Relaxed surfaces of PrNi4Ru (Cmmm)

Miller indices refer to the conventional cell with roughly a = 5.1 Å, b = 8.6 Å, c = 4.0 Å. A slab's termination, or an adsorbate's site, needn't be the most stable one. Unless it was free, the lattice is the bulk crystal's, which may come from another functional.

A (110) slab (12 Ni, 3 Pr and 3 Ru atoms, net moment 10.4 μB), relaxed in r2SCAN with the first 6 atoms held:
18
Lattice="4.0256 0 0 0 5.0081 0 0 0 27.2702" pbc="T T F"
Ni 0 2.481 12.174
Ni 2.013 1.202 12.9
Ru 2.013 3.706 12.9
Ni 0 4.93 13.625
Pr 0 2.403 15.096
Ni 2.013 4.907 15.096
Ni 0 4.974 7.971
Ru 2.013 1.337 8.482
Ni 2.013 3.858 8.589
Ni 0 2.606 8.964
Pr 0 0.032 10.709
Ni 2.013 2.468 10.682
Ni 0 4.894 16.581
Ru 2.013 1.113 17.345
Ni 2.013 3.647 17.261
Ni 0 2.383 17.993
Ni 2.013 2.417 19.339
Pr 0 4.826 19.425

A (201) slab (40 Ni, 10 Pr and 10 Ru atoms, net moment 32.5 μB), relaxed in r2SCAN:
60
Lattice="6.4255 0 0 -1.2978 12.7853 0 0 0 26.3427" pbc="T T F"
Ru -0.999 12.514 7.889
Pr 1.269 10.569 8.796
Ni -0.112 1.869 8.922
Pr 1.761 4.116 8.861
Ni 3.258 12.702 8.922
Ni 2.146 0.788 9.012
Ni 5.11 4.113 9.014
Ni 3.843 6.143 9.032
Ni 1.572 7.256 9.009
Ni -0.571 8.339 9.037
Ni 4.596 10.556 9.009
Ru 4.065 2.112 9.821
Ru 3.531 8.446 9.768
Ni 1.917 2.171 11.012
Ni 6.08 3.202 11.022
Ni 3.781 4.273 10.994
Ni 2.539 6.403 11.033
Ni 1.31 8.591 10.972
Ni -0.956 9.58 11.048
Ni 3.172 10.607 10.993
Ni 1.943 12.78 11.031
Pr 6.412 0.003 11.069
Pr 5.75 6.424 11.075
Ru 1.588 4.356 12.066
Ru 0.978 10.746 12.063
Ni 2.005 0.157 13.172
Ni 0.691 2.279 13.171
Pr 3.903 2.279 13.171
Ni 5.802 4.401 13.17
Ni 3.562 5.485 13.17
Ni 1.32 6.551 13.168
Ni 0.042 8.672 13.171
Pr 3.254 8.672 13.171
Ni 5.189 10.792 13.174
Ni 2.947 11.858 13.172
Ru 6.218 0.203 14.277
Ru 5.531 6.597 14.28
Ni 4.026 0.285 15.349
Ni 1.727 1.356 15.32
Ni 5.89 2.387 15.331
Pr 1.395 4.555 15.274
Ni 4.566 4.564 15.312
Ni 1.04 7.763 15.295
Pr 0.759 10.919 15.268
Ni 3.97 10.941 15.31
Ni 3.337 6.736 15.35
Ni 5.199 8.753 15.371
Ru 3.742 2.446 16.521
Ru 2.978 8.897 16.575
Ni 2.697 0.445 17.328
Ni 5.661 3.77 17.331
Ni 1.913 6.787 17.333
Ni 0.655 9.005 17.306
Ni 4.937 10.087 17.334
Ni 2.666 11.201 17.311
Ni 1.493 2.689 17.421
Ni 3.251 4.642 17.42
Pr 6.046 0.442 17.482
Pr 5.24 6.774 17.546
Ru 1.083 4.829 18.454

A (010) slab (12 Ni, 3 Pr and 3 Ru atoms, net moment 11 μB), relaxed in r2SCAN with the first 6 atoms held:
18
Lattice="4.0256 0 0 0 5.1078 0 0 0 27.0606" pbc="T T F"
Ni 0 2.554 12.088
Ni 2.013 1.277 12.819
Ni 2.013 3.831 12.819
Ni 0 0 13.549
Ru 2.013 0 14.973
Pr 0 2.554 14.973
Ni 0 0 8.069
Ni 2.013 1.211 8.601
Ni 2.013 3.897 8.601
Ni 0 2.554 8.82
Ru 2.013 2.554 10.614
Pr 0 0 10.706
Ni 0 0 16.453
Ni 2.013 1.229 17.154
Ni 2.013 3.879 17.154
Ni 0 2.554 17.912
Ru 2.013 2.554 19.198
Pr 0 0 19.29

A (221) slab (48 Ni, 12 Pr and 12 Ru atoms, net moment 41 μB), relaxed in r2SCAN:
72
Lattice="9.4818 0 0 -2.5388 9.6891 0 0 0 27.1305" pbc="T T F"
Pr 6.849 9.676 7.965
Ni 3.381 3.444 8.631
Ni 2.175 8.326 8.591
Ru 5.752 2.852 8.733
Ru 4.55 7.731 8.787
Ni 6.434 0.473 8.904
Ni 1.1 2.714 8.884
Ni 5.076 5.312 8.861
Ni -0.165 7.701 8.868
Ni 8.119 2.268 9.128
Ni 6.917 6.864 9.101
Pr 3.487 0.878 9.718
Pr 2.158 5.738 9.667
Ni 7.005 4.444 10.052
Ni 5.574 9.255 10.43
Ru -0.204 3.789 10.619
Ru -1.539 8.599 10.61
Ni 0.364 1.317 10.701
Ni 4.556 3.748 10.709
Ni -0.852 6.175 10.687
Ni 3.226 8.576 10.719
Ni 2.156 3.083 10.997
Ni 0.848 7.951 11.025
Pr 5.592 6.589 11.62
Pr 6.843 1.858 11.652
Ni 2.091 0.44 12.23
Ni 0.813 5.319 12.286
Ni 3.805 2.227 12.612
Ru 3.157 4.656 12.591
Ni 7.895 4.655 12.562
Ni 2.532 7.069 12.594
Ru 1.909 9.508 12.609
Ni 6.657 9.505 12.623
Ni 4.27 8.849 12.921
Ni 5.491 4.009 13.005
Pr 0.785 2.677 13.563
Pr -0.508 7.541 13.568
Ni 4.268 6.21 14.125
Ni 5.489 1.37 14.21
Ni 3.102 0.713 14.508
Ru 7.85 0.71 14.521
Ni 7.227 3.15 14.536
Ru 6.601 5.563 14.54
Ni 5.953 7.991 14.519
Ni 1.863 5.564 14.569
Ni -0.536 4.899 14.844
Ni 0.725 0.09 14.901
Pr 4.166 3.63 15.51
Pr 2.915 8.36 15.478
Ni -0.571 2.268 16.106
Ni 7.603 7.135 16.133
Ni 6.532 1.643 16.412
Ni 1.128 4.044 16.443
Ni 5.203 6.471 16.421
Ni -0.087 8.901 16.429
Ru 1.816 1.62 16.52
Ru 0.48 6.43 16.512
Ni 4.185 0.963 16.701
Ni 2.753 5.775 17.078
Pr 6.272 9.341 17.413
Pr 7.601 4.481 17.463
Ni 2.842 3.354 18.03
Ni 1.64 7.951 18.002
Ni 5.863 0.056 18.226
Ni -0.824 7.504 18.246
Ni 0.442 2.518 18.263
Ru 5.208 2.488 18.343
Ni 4.682 4.906 18.27
Ru 4.006 7.366 18.398
Ni 7.583 1.892 18.54
Ni 6.378 6.775 18.499
Pr 2.91 0.543 19.165

A (100) slab (40 Ni, 10 Pr and 10 Ru atoms, net moment 35.1 μB), relaxed in r2SCAN:
60
Lattice="8.0513 0 0 0 8.6159 0 0 0 28.3296" pbc="T T F"
Ni 6.038 2.138 8.045
Ni 6.038 6.478 8.045
Ru 6.038 4.308 9.005
Pr 4.097 0 9.054
Pr 7.98 0 9.054
Ni 0.007 2.936 9.141
Ni 4.019 2.936 9.141
Ru 2.013 4.308 9.101
Ni 0.007 5.68 9.141
Ni 4.019 5.68 9.141
Ni 2.013 2.199 10.343
Ni 2.013 6.417 10.343
Ni 6.038 2.128 10.375
Ni 6.038 6.488 10.375
Ru 2.013 0 11.521
Ru 6.038 0 11.621
Ni 0.004 1.408 11.562
Ni 4.022 1.408 11.562
Pr 4.038 4.308 11.635
Pr 8.039 4.308 11.635
Ni 0.004 7.208 11.562
Ni 4.022 7.208 11.562
Ni 2.013 2.126 12.879
Ni 6.038 2.145 12.906
Ni 2.013 6.49 12.879
Ni 6.038 6.471 12.906
Ru 2.013 4.308 14.14
Pr 0 0 14.165
Pr 4.026 0 14.165
Ni 0 2.882 14.165
Ni 4.026 2.882 14.165
Ru 6.038 4.308 14.19
Ni 0 5.734 14.165
Ni 4.026 5.734 14.165
Ni 2.013 2.145 15.423
Ni 2.013 6.471 15.423
Ni 6.038 2.126 15.451
Ni 6.038 6.49 15.451
Ru 2.013 0 16.709
Pr 0.012 4.308 16.694
Pr 4.014 4.308 16.694
Ru 6.038 0 16.808
Ni 4.03 1.408 16.767
Ni 8.047 1.408 16.767
Ni 4.03 7.208 16.767
Ni 8.047 7.208 16.767
Ni 2.013 2.128 17.954
Ni 6.038 2.199 17.987
Ni 6.038 6.417 17.987
Ni 2.013 6.488 17.954
Ni 4.032 2.936 19.188
Ni 8.045 2.936 19.188
Ru 6.038 4.308 19.229
Ni 4.032 5.68 19.188
Ni 8.045 5.68 19.188
Pr 0.071 0 19.276
Pr 3.954 0 19.276
Ru 2.013 4.308 19.325
Ni 2.013 2.138 20.285
Ni 2.013 6.478 20.285

A (131) slab (40 Ni, 10 Pr and 10 Ru atoms, net moment 35.8 μB), relaxed in r2SCAN:
60
Lattice="8.7898 0 0 -0.1148 9.4811 0 0 0 26.1893" pbc="T T F"
Ni 0.026 0.414 8.115
Pr -0.009 3.376 8.816
Pr 4.358 8.102 8.819
Ni 6.681 1.021 8.943
Ru 2.209 1.109 8.865
Ni 3.034 3.44 8.901
Ni 5.675 3.464 8.867
Ru 6.562 5.768 8.929
Ni 1.298 8.138 8.861
Ni 7.333 8.12 8.878
Ni 2.142 5.71 8.967
Ni 4.411 1.643 9.856
Ni -0.042 6.371 9.855
Ru 6.56 2.384 10.916
Ru 2.132 7.095 10.937
Ni 2.841 9.432 10.888
Ni 2.145 2.365 10.953
Ni 1.367 4.701 10.992
Pr 4.344 4.734 11.038
Ni 7.301 4.723 10.977
Ni 6.483 7.097 10.976
Ni 5.714 9.439 10.958
Pr -0.101 9.459 11.019
Ni 8.725 3.004 12.011
Ni 4.281 7.752 12.012
Ni 7.228 1.316 13.044
Ni 1.432 1.327 13.125
Pr 4.327 1.311 13.069
Ru 2.111 3.692 13.095
Ni 6.506 3.692 13.095
Ni 2.791 6.057 13.065
Ni 5.785 6.068 13.145
Pr 8.686 6.074 13.121
Ni 2.054 8.433 13.095
Ru 6.449 8.433 13.095
Ni 4.287 4.381 14.178
Ni 8.617 9.114 14.178
Ni 6.53 0.287 15.213
Ni 2.856 2.683 15.198
Ni 5.712 2.662 15.213
Pr 8.669 2.65 15.151
Ni 2.078 5.019 15.237
Pr 4.209 7.406 15.17
Ni 7.184 7.426 15.232
Ru 2.091 0.29 15.253
Ru 6.453 5 15.273
Ni 1.267 7.433 15.301
Ni 4.265 1.014 16.335
Ni 8.601 5.742 16.334
Ni 2.081 1.674 17.222
Ni 6.332 6.364 17.246
Ru 6.451 1.617 17.26
Ni 1.188 3.944 17.289
Ni 7.338 3.921 17.322
Ru 2.014 6.275 17.324
Ni 2.81 8.728 17.328
Ni 5.565 8.746 17.312
Pr 4.232 4.008 17.373
Pr 8.54 8.763 17.37
Ni 4.197 6.971 18.075

A (041) slab (48 Ni, 12 Pr and 12 Ru atoms, net moment 42.3 μB), relaxed in r2SCAN:
72
Lattice="9.4818 0 0 2.7516 9.8381 0 0 0 26.9552" pbc="T T F"
Pr 9.444 0.017 8.001
Ni 4.774 1.322 8.489
Ni 6.108 6.238 8.553
Ru 2.38 1.959 8.798
Ni 7.802 4.388 8.823
Ru 3.746 6.938 8.794
Ni 8.528 6.949 8.823
Ni 7.223 1.995 8.854
Ni 9.272 9.305 8.854
Ni 9.57 2.786 9.053
Ni 10.855 7.44 9.094
Pr 6.254 8.866 9.64
Pr 4.811 3.949 9.683
Ni 9.752 5.234 9.997
Ni 8.187 0.348 10.406
Ni 1.066 1.005 10.609
Ru 5.826 1.026 10.615
Ni 1.842 3.504 10.63
Ni 2.519 5.891 10.639
Ru 7.299 5.913 10.64
Ni 3.162 8.424 10.622
Ni 3.448 1.642 10.944
Ni 4.903 6.622 10.886
Pr 8.272 3.022 11.564
Pr 9.615 7.886 11.613
Ni 4.902 9.255 12.156
Ni 3.485 4.319 12.287
Ni 4.511 0.061 12.519
Ni 5.184 2.534 12.506
Ni 5.863 4.988 12.5
Ru 10.567 5.004 12.486
Ni 6.569 7.446 12.51
Ru 9.261 0.06 12.572
Ni 6.899 0.738 12.813
Ni 8.218 5.638 12.921
Pr 2.133 2.058 13.493
Pr 3.541 6.963 13.462
Ni 6.938 3.383 14.035
Ni 8.257 8.283 14.142
Ni 8.587 1.575 14.445
Ni 9.972 6.487 14.449
Ru 5.894 8.961 14.383
Ni 10.644 8.96 14.437
Ru 4.589 4.017 14.469
Ni 9.292 4.033 14.456
Ni 2.189 4.702 14.669
Ni 3.523 9.604 14.799
Pr 5.54 1.135 15.342
Pr 6.883 5.999 15.391
Ni 2.225 7.379 16.012
Ni 0.77 2.399 16.069
Ni 2.511 0.597 16.334
Ni 3.154 3.129 16.316
Ru 7.856 3.108 16.316
Ni 3.832 5.517 16.326
Ni 4.608 8.016 16.346
Ru 9.329 7.995 16.34
Ni 6.968 8.673 16.549
Ni 5.404 3.787 16.958
Pr 8.902 0.155 17.315
Pr 10.344 5.072 17.272
Ni 4.301 1.58 17.861
Ni 5.585 6.235 17.902
Ni 6.627 2.072 18.133
Ni 7.353 4.633 18.132
Ni 7.932 7.025 18.101
Ni 8.635 9.554 18.101
Ru 1.928 2.083 18.161
Ru 3.294 7.062 18.157
Ni 9.047 2.783 18.402
Ni 10.382 7.699 18.466
Pr 5.711 9.004 18.954
